Relaxed structures: Pt3Sn with Pb on 2 of 5 Sn sites

The cell and atoms relaxed within their starting symmetry. The learned potential PET-MAD chose the sites of any additives.

The crystal (Pb2Pt15Sn3), relaxed in r2SCAN:
{"group": "C2/m", "cell": {"a": 17.202, "b": 5.733, "c": 7.02, "beta": 105.85}, "sites": [["Pb", "4i", 0.2001, 0, 0.3051], ["Pt", "2d", 0, 0.5, 0.5], ["Pt", "4e", 0.25, 0.25, 0], ["Pt", "4i", 0.0995, 0, 0.9009], ["Pt", "4i", 0.1976, 0.5, 0.2937], ["Pt", "8j", 0.0469, 0.2522, 0.1998], ["Pt", "8j", 0.1466, 0.2503, 0.6039], ["Sn", "2c", 0, 0, 0.5], ["Sn", "4i", 0.1006, 0.5, 0.9031]]}
